Orthorhombic LaPdAl2 from first principles

LaPdAl2 was derived from LaPtGa2 (Cmcm; itself a constructed crystal) by replacing Pt by Pd, then replacing Ga by Al.

r2SCAN: meta-GGA DFT (VASP), gave the structure
PBEsol: plane-wave DFT (VASP), relaxed for itself
PET-MAD-S 1.6: machine-learned potential, relaxed for itself

Computing times, on virtual CPUs of a shared Intel Xeon server
Method | k-points | One run
r2SCAN (VASP) | 9×9×9 | not given
r2SCAN (GPAW) | 9×9×9 | 96 min on 8 CPUs
PBEsol (VASP) | 9×9×9 | not given
r2SCAN-L (VASP) | 9×9×9 | not given
PET-MAD-S 1.6 | n/a | under 1 s on 1 CPU
One run is the wall time to compute the 8-atom cell from scratch, at fixed geometry with those k-points, plus any analysis of its bands, orbitals and charges, which differs between methods.

The density of states is a broadened average over interpolated bands, and can be 20% or more from the value at the Fermi level itself.

The crystal is orthorhombic (Cmcm). Its primitive cell in JSON:
{"lattice_angstrom": [[4.4145, 0.0, 0.0], [0.0, 0.0, 4.3838], [2.2073, -9.0504, 0.0]], "species": ["Al", "Al", "Al", "Al", "La", "La", "Pd", "Pd"], "fractional": [[0.4608, 0.75, 0.0784], [0.5392, 0.25, 0.9216], [0.7504, 0.75, 0.4991], [0.2496, 0.25, 0.5009], [0.1078, 0.75, 0.7844], [0.8922, 0.25, 0.2156], [0.3223, 0.75, 0.3553], [0.6777, 0.25, 0.6447]]}

At 0 K, PET-MAD-S 1.6 finds no imaginary vibration in a supercell of 32 atoms.

Property | r2SCAN | PBEsol | PET-MAD-S 1.6
Formation energy (eV/atom) | −0.778 | −0.712 | −0.805
Volume per atom (Å³) | 21.89 | 21.30 | 21.79
Bulk modulus (GPa) | n/a | n/a | 78
Density of states within 0.4 eV of E_F (states/eV per atom) | 0.72 | 0.79 | n/a

It has no band gap in r2SCAN.